Relaxed crystal structures

TiNb12Al3 (Pmmm), relaxed in r2SCAN:
{"group": "Pmmm", "cell": {"a": 5.185, "b": 5.213, "c": 10.381}, "sites": [["Ti", "1a", 0, 0, 0], ["Nb", "2k", 0.25, 0.5, 0], ["Nb", "2l", 0.2424, 0.5, 0.5], ["Nb", "2s", 0.5, 0, 0.1261], ["Nb", "2s", 0.5, 0, 0.3773], ["Nb", "4u", 0, 0.2465, 0.2518], ["Al", "1c", 0, 0, 0.5], ["Al", "2t", 0.5, 0.5, 0.2512]]}

Nb2TcOs (Fm-3m), relaxed in revTPSS:
{"group": "Fm-3m", "cell": {"a": 6.318}, "sites": [["Nb", "8c", 0.25, 0.25, 0.25], ["Tc", "4a", 0, 0, 0], ["Os", "4b", 0.5, 0.5, 0.5]]}
